Relaxed crystal structures

BaCoInO4 (I4/mcm), relaxed in r2SCAN+U:
{"group": "I4/mcm", "cell": {"a": 6.531, "c": 11.562}, "sites": [["Ba", "4c", 0, 0, 0], ["Co", "4d", 0, 0.5, 0], ["In", "4b", 0, 0.5, 0.25], ["O", "16l", 0.1421, 0.6421, 0.111]]}

BaCoInO4 (P212121), relaxed in r2SCAN+U:
{"group": "P2_12_12_1", "cell": {"a": 5.771, "b": 7.158, "c": 9.878}, "sites": [["Ba", "4a", 0.0126, 0.0013, 0.4024], ["Co", "4a", 0.0274, 0.5016, 0.4239], ["In", "4a", 0.011, 0.7679, 0.7507], ["O", "4a", 0.039, 0.5244, 0.6154], ["O", "4a", 0.1817, 0.6852, 0.3241], ["O", "4a", 0.2293, 0.9724, 0.6421], ["O", "4a", 0.2451, 0.3141, 0.3965]]}

BaCoInO4 (P21/c), relaxed in r2SCAN+U:
{"group": "P2_1/c", "cell": {"a": 8.341, "b": 5.663, "c": 8.119, "beta": 106.24}, "sites": [["In", "4e", 0.4525, 0.7359, 0.0978], ["Ba", "4e", 0.1641, 0.2504, 0.0539], ["Co", "4e", 0.8311, 0.2536, 0.2093], ["O", "4e", 0.189, 0.786, 0.0526], ["O", "4e", 0.9787, 1.0058, 0.2523], ["O", "4e", 0.4107, 0.5546, 0.3263], ["O", "4e", 0.6641, 0.5133, 0.1207]]}

BaCoInO4 (P63), relaxed in r2SCAN+U:
{"group": "P6_3", "cell": {"a": 9.689, "c": 8.87}, "sites": [["Ba", "2a", 0, 0, 0.25], ["Ba", "2b", "1/3", "2/3", 0.2526], ["Ba", "2b", "2/3", "1/3", 0.2112], ["In", "6c", 0.6948, 0.6695, 0.5211], ["Co", "6c", 0.6557, 0.9754, 0.422], ["O", "6c", 0.7866, 0.9124, 0.5131], ["O", "6c", 0.4474, 0.8993, 0.4889], ["O", "6c", 0.7688, 0.1962, 0.3982], ["O", "6c", 0.7583, 0.6382, 0.7347]]}

BaCoInO4 (Pna21), relaxed in r2SCAN+U:
{"group": "Pna2_1", "cell": {"a": 8.524, "b": 9.474, "c": 5.768}, "sites": [["Ba", "4a", 0.0012, 0.7384, 0.25], ["Co", "4a", 0.2114, 0.4199, 0.2597], ["In", "4a", 0.7717, 0.4216, 0.2588], ["O", "4a", 0.0054, 0.4375, 0.3486], ["O", "4a", 0.2395, 0.2591, 0.0712], ["O", "4a", 0.2911, 0.4061, 0.5627], ["O", "4a", 0.3064, 0.5653, 0.0958]]}

BaCoInO4 (P1), relaxed in r2SCAN+U:
{"group": "P1", "cell": {"a": 5.669, "b": 5.672, "c": 10.038, "alpha": 89.24, "beta": 88.67, "gamma": 60.61}, "sites": [["Ba", "1a", 0, 0, 0], ["Ba", "1a", 0.3164, 0.3292, 0.2088], ["Ba", "1a", 0.6782, 0.6556, 0.7638], ["Co", "1a", 0.0259, 0.969, 0.6588], ["Co", "1a", 0.3318, 0.3264, 0.8847], ["Co", "1a", 0.6638, 0.6562, 0.0922], ["In", "1a", 0.3089, 0.3193, 0.585], ["In", "1a", 0.6309, 0.6533, 0.3808], ["In", "1a", 0.9613, 0.9897, 0.357], ["O", "1a", 0.1611, 0.1762, 0.7513], ["O", "1a", 0.2195, 0.6257, 0.7392], ["O", "1a", 0.2554, 0.9796, 0.5046], ["O", "1a", 0.3183, 0.7986, 0.2359], ["O", "1a", 0.4998, 0.0086, 0.9776], ["O", "1a", 0.5073, 0.5033, 0.9902], ["O", "1a", 0.6, 0.3128, 0.4548], ["O", "1a", 0.6856, 0.1322, 0.7245], ["O", "1a", 0.7699, 0.8445, 0.2255], ["O", "1a", 0.8454, 0.3368, 0.2262], ["O", "1a", 0.9487, 0.663, 0.4927], ["O", "1a", 0.9993, 0.5207, 0.9828]]}

BaCoInO4 (P21), relaxed in r2SCAN+U:
{"group": "P2_1", "cell": {"a": 9.776, "b": 5.689, "c": 10.012, "beta": 89.42}, "sites": [["Ba", "2a", 0.2518, 0, 0.0011], ["Ba", "2a", 0.4179, 0.4934, 0.2187], ["Ba", "2a", 0.0823, 0.4987, 0.7751], ["Co", "2a", 0.2524, 1.0007, 0.6608], ["Co", "2a", 0.4147, 0.4945, 0.8944], ["Co", "2a", 0.0822, 0.4964, 0.1048], ["In", "2a", 0.2514, 0.9835, 0.3646], ["In", "2a", 0.4129, 0.4884, 0.5962], ["In", "2a", 0.0803, 0.4812, 0.3954], ["O", "2a", 0.3154, 0.2681, 0.7517], ["O", "2a", 0.3462, 0.7606, 0.742], ["O", "2a", 0.083, 0.9703, 0.7545], ["O", "2a", 0.4058, 0.1312, 0.508], ["O", "2a", 0.0954, 0.1402, 0.5025], ["O", "2a", 0.2492, 0.6589, 0.4892], ["O", "2a", 0.4339, 0.9673, 0.244], ["O", "2a", 0.1473, 0.7378, 0.2338], ["O", "2a", 0.1777, 0.2626, 0.2421], ["O", "2a", 0.4938, 0.2406, 1.0001], ["O", "2a", 0.008, 0.2589, 0.0054], ["O", "2a", 0.2523, 0.5194, 0.9886]]}

BaCoInO4 (P21), relaxed in r2SCAN+U:
{"group": "P2_1", "cell": {"a": 5.657, "b": 28.857, "c": 5.626, "beta": 119.75}, "sites": [["Ba", "2a", 0.3737, 0, 0.7047], ["Ba", "2a", 0.0509, 0.072, 0.0401], ["Ba", "2a", 0.9844, 0.3329, -0.0122], ["Ba", "2a", 0.3027, 0.4222, 0.6401], ["Co", "2a", 0.7121, 0.0338, 0.3688], ["Co", "2a", 0.7268, 0.2681, 0.371], ["Co", "2a", 0.6582, 0.3861, 0.3236], ["Co", "2a", -0.0443, 0.4565, 0.9677], ["In", "2a", 0.3859, 0.1219, 0.7031], ["In", "2a", 0.7206, 0.1371, 0.3696], ["In", "2a", 0.0528, 0.2078, 0.0342], ["In", "2a", 0.3841, 0.2244, 0.6968], ["O", "2a", 0.8633, -0.0071, 0.7184], ["O", "2a", 0.3733, -0.0039, 0.202], ["O", "2a", 0.8775, -0.0024, 0.2226], ["O", "2a", 0.5925, 0.0827, 0.0578], ["O", "2a", 1.0329, 0.0824, 0.5618], ["O", "2a", 0.536, 0.0805, 0.4994], ["O", "2a", 0.6964, 0.1713, 0.7109], ["O", "2a", 0.3753, 0.1718, 1.0053], ["O", "2a", 0.087, 0.1717, 0.3866], ["O", "2a", 0.7327, 0.2539, 0.0407], ["O", "2a", 1.0405, 0.2522, 0.7128], ["O", "2a", 0.3838, 0.2566, 0.349], ["O", "2a", 0.8273, 0.3292, 0.4111], ["O", "2a", 0.7968, 0.411, 0.1205], ["O", "2a", 0.8177, 0.4137, 0.6644], ["O", "2a", 0.3094, 0.4041, 0.1502]]}

BaCoInO4 (P21), relaxed in r2SCAN+U:
{"group": "P2_1", "cell": {"a": 6.892, "b": 5.549, "c": 10.047, "beta": 74.17}, "sites": [["Ba", "2a", 0.8981, 0.25, 0.2478], ["Ba", "2a", 0.6285, 0.735, 0.0837], ["Co", "2a", 0.3934, 0.246, 0.2519], ["Co", "2a", 0.1338, 0.7455, 0.0697], ["In", "2a", 0.6415, 0.7699, 0.4492], ["In", "2a", 0.1437, 0.7636, 0.3627], ["O", "2a", 0.8834, 0.7331, 0.2673], ["O", "2a", 0.6311, 0.2284, 0.0832], ["O", "2a", -0.0064, -0.02, 0.0058], ["O", "2a", 0.2501, 0.0054, 0.1811], ["O", "2a", 0.2557, 0.5056, 0.19], ["O", "2a", 0.407, 0.9894, 0.3874], ["O", "2a", 0.5141, 0.4528, 0.359], ["O", "2a", 0.0995, 0.4818, 0.508]]}

BaCoInO4 (P21/m), relaxed in r2SCAN+U:
{"group": "P2_1/m", "cell": {"a": 5.179, "b": 5.574, "c": 14.256, "beta": 93.81}, "sites": [["Ba", "2e", 0.0646, 0.25, 0.7902], ["Ba", "2e", 0.4584, 0.25, 0.2136], ["Co", "2a", 0, 0, 0], ["Co", "2e", 0.5006, 0.25, 0.9977], ["In", "2e", 0.5168, 0.25, 0.5716], ["In", "2e", 0.9907, 0.25, 0.4286], ["O", "2e", 0.1838, 0.25, 0.0657], ["O", "2e", 0.5466, 0.25, 0.7113], ["O", "2e", 0.8134, 0.25, 0.9319], ["O", "2e", 0.9698, 0.25, 0.2889], ["O", "4f", 0.2504, 0, 0.5019], ["O", "4f", 0.3178, 0.5019, 0.9285]]}

BaCoInO4 (P-1), relaxed in r2SCAN+U:
{"group": "P-1", "cell": {"a": 5.742, "b": 5.767, "c": 26.393, "alpha": 89.16, "beta": 83.76, "gamma": 60.2}, "sites": [["Ba", "2i", 0.0503, 0.2237, 0.6466], ["Ba", "2i", 0.3355, 0.0777, 0.2723], ["Ba", "2i", 0.4248, 0.0306, 0.1217], ["Ba", "2i", 0.441, 0.5264, 0.5701], ["Co", "1a", 0, 0, 0], ["Co", "1c", 0, 0.5, 0], ["Co", "1d", 0.5, 0, 0], ["Co", "1e", 0.5, 0.5, 0], ["Co", "2i", 0.2504, 0.1222, 0.3944], ["Co", "2i", 0.3606, 0.5693, 0.6913], ["In", "2i", 0.0342, 0.725, 0.2131], ["In", "2i", 0.1049, 0.6902, 0.099], ["In", "2i", 0.1594, 0.1715, 0.5055], ["In", "2i", 0.2889, 0.6173, 0.8038], ["O", "2i", 0.0089, 0.9841, 0.8478], ["O", "2i", 0.0293, 0.469, 0.4464], ["O", "2i", 0.0324, 0.7383, 0.6457], ["O", "2i", 0.0772, 0.9605, 0.447], ["O", "2i", 0.1359, 0.4748, 0.7408], ["O", "2i", 0.1626, 0.3711, 0.8454], ["O", "2i", 0.1837, 0.1608, 0.9611], ["O", "2i", 0.1887, 0.6585, 0.9642], ["O", "2i", 0.1994, 0.9097, 0.7441], ["O", "2i", 0.3048, 0.3496, 0.039], ["O", "2i", 0.3073, 0.8384, 0.0387], ["O", "2i", 0.3627, 0.6013, 0.2562], ["O", "2i", 0.3785, 0.473, 0.1536], ["O", "2i", 0.4571, 0.2893, 0.3492], ["O", "2i", 0.4725, 0.776, 0.3519], ["O", "2i", 0.4788, 0.9847, 0.5543]]}

BaCoInO4 (Pc), relaxed in r2SCAN+U:
{"group": "Pc", "cell": {"a": 11.757, "b": 5.951, "c": 5.683, "beta": 87.55}, "sites": [["In", "2a", 0, 0.2409, 0], ["In", "2a", 0.4994, 0.3424, 0.4973], ["Ba", "2a", 0.1708, 0.2712, 0.4839], ["Ba", "2a", 0.8291, 0.2708, 0.507], ["Co", "2a", 0.3473, 0.172, -0.0166], ["Co", "2a", 0.6516, 0.1715, 0.0102], ["O", "2a", 0.0007, 0.0489, 0.3014], ["O", "2a", 0.9993, 0.5293, 0.2223], ["O", "2a", 0.1956, 0.2366, -0.0265], ["O", "2a", 0.8037, 0.2334, 0.0196], ["O", "2a", 0.3803, 0.9, 0.1555], ["O", "2a", 0.4017, 0.3885, 0.1808], ["O", "2a", 0.6181, 0.1003, 0.3382], ["O", "2a", 0.5969, 0.6117, 0.314]]}

BaCoInO4 (C2/c), relaxed in r2SCAN+U:
{"group": "C2/c", "cell": {"a": 23.971, "b": 5.957, "c": 5.691, "beta": 101.59}, "sites": [["In", "4c", 0.25, 0.25, 0], ["In", "4e", 0.5, 0.3428, 0.75], ["Ba", "8f", 0.3351, 0.2633, 0.5668], ["Co", "8f", 0.4243, 0.1711, 0.1594], ["O", "8f", 0.2457, 0.0303, 0.278], ["O", "8f", 0.3477, 0.2224, 0.0736], ["O", "8f", 0.4408, 0.8988, 0.3481], ["O", "8f", 0.4511, 0.3881, 0.383]]}

BaCoInO4 (P1), relaxed in r2SCAN+U:
{"group": "P1", "cell": {"a": 11.928, "b": 5.849, "c": 5.673, "alpha": 88.32, "beta": 87.87, "gamma": 90.54}, "sites": [["Co", "1a", 0, 0.245, 0], ["In", "1a", -0.0125, 0.7565, 0.5046], ["In", "1a", 0.4778, 0.3256, 0.5152], ["In", "1a", 0.4799, 0.6664, 1.0339], ["Ba", "1a", 0.1513, 0.2637, 0.491], ["Ba", "1a", 0.1537, 0.7407, 0.9938], ["Ba", "1a", 0.8276, 0.2569, 0.5096], ["Ba", "1a", 0.8273, 0.7365, 0.0158], ["In", "1a", 0.3418, 0.2135, 0.9847], ["Co", "1a", 0.3278, 0.7923, 0.4929], ["Co", "1a", 0.6354, 0.1571, 0.0347], ["Co", "1a", 0.6428, 0.8174, 0.5331], ["O", "1a", -0.0209, 0.0255, 0.2405], ["O", "1a", -0.015, 0.5037, 0.2517], ["O", "1a", -0.0144, 1.0015, 0.7606], ["O", "1a", -0.0175, 0.4805, 0.7709], ["O", "1a", 0.1679, 0.25, 0.99], ["O", "1a", 0.1733, 0.7651, 0.4806], ["O", "1a", 0.7778, 0.2316, 0.0109], ["O", "1a", 0.7933, 0.7586, 0.5296], ["O", "1a", 0.3671, 0.9082, 0.1781], ["O", "1a", 0.3543, 0.0806, 0.644], ["O", "1a", 0.3637, 0.4441, 0.2541], ["O", "1a", 0.3745, 0.5949, 0.7278], ["O", "1a", 0.6043, 0.0968, 0.376], ["O", "1a", 0.6121, 0.8649, 0.868], ["O", "1a", 0.5787, 0.5997, 0.3532], ["O", "1a", 0.5251, 0.3248, 0.8928]]}

BaFeInO4 (P21), relaxed in r2SCAN+U:
{"group": "P2_1", "cell": {"a": 9.831, "b": 5.675, "c": 10.082, "beta": 90.03}, "sites": [["Ba", "2a", 0.2493, -0.0001, 0.0061], ["Ba", "2a", 0.4176, 0.5, 0.2219], ["Ba", "2a", 0.0839, 0.4996, 0.7775], ["Fe", "2a", 0.25, 0.9993, 0.6615], ["Fe", "2a", 0.4157, 0.4999, 0.8956], ["Fe", "2a", 0.0826, 0.5001, 0.1051], ["In", "2a", 0.2509, 1.0002, 0.3664], ["In", "2a", 0.4133, 0.4988, 0.6004], ["In", "2a", 0.0804, 0.5006, 0.3993], ["O", "2a", 0.3184, 0.2685, 0.7545], ["O", "2a", 0.3482, 0.7594, 0.7547], ["O", "2a", 0.0828, 0.9688, 0.7552], ["O", "2a", 0.408, 0.1477, 0.507], ["O", "2a", 0.0982, 0.162, 0.5077], ["O", "2a", 0.2453, 0.6903, 0.5069], ["O", "2a", 0.429, 0.9703, 0.2473], ["O", "2a", 0.1451, 0.7531, 0.247], ["O", "2a", 0.1759, 0.2791, 0.2473], ["O", "2a", 0.493, 0.2428, 1], ["O", "2a", 0.0072, 0.2429, 0.0001], ["O", "2a", 0.2501, 0.5139, 1.0004]]}

BaFeInO4 (Pc), relaxed in r2SCAN+U:
{"group": "Pc", "cell": {"a": 11.813, "b": 5.994, "c": 5.704, "beta": 88.47}, "sites": [["In", "2a", 0, 0.239, 0], ["In", "2a", 0.4991, 0.3486, 0.4974], ["Ba", "2a", 0.1681, 0.2729, 0.4869], ["Ba", "2a", 0.8321, 0.2719, 0.5031], ["Fe", "2a", 0.3481, 0.167, -0.0186], ["Fe", "2a", 0.6509, 0.1661, 0.0122], ["O", "2a", -0.0002, 0.0493, 0.3017], ["O", "2a", 1.0001, 0.5269, 0.2258], ["O", "2a", 0.1943, 0.2233, -0.015], ["O", "2a", 0.8048, 0.2227, 0.0072], ["O", "2a", 0.3795, 0.8945, 0.151], ["O", "2a", 0.4018, 0.39, 0.1809], ["O", "2a", 0.6191, 0.1065, 0.3428], ["O", "2a", 0.5953, 0.6111, 0.3153]]}

BaCoInO4 (P21/m), relaxed in r2SCAN+U:
{"group": "P2_1/m", "cell": {"a": 5.481, "b": 6.648, "c": 12.343, "beta": 97.81}, "sites": [["Ba", "2e", 0.2011, 0.25, 0.2599], ["Ba", "2e", 0.3517, 0.25, 0.7422], ["Co", "4f", 0.2487, 0.5126, 0.5], ["In", "2a", 0, 0, 0], ["In", "2e", 0.5067, 0.25, 0.013], ["O", "2e", 0.1467, 0.25, 0.9152], ["O", "2e", 0.8685, 0.25, 0.0953], ["O", "4f", 0.0306, 0, 0.6001], ["O", "4f", 0.3665, 0.5048, 0.0993], ["O", "4f", 0.4696, 0.0001, 0.4008]]}
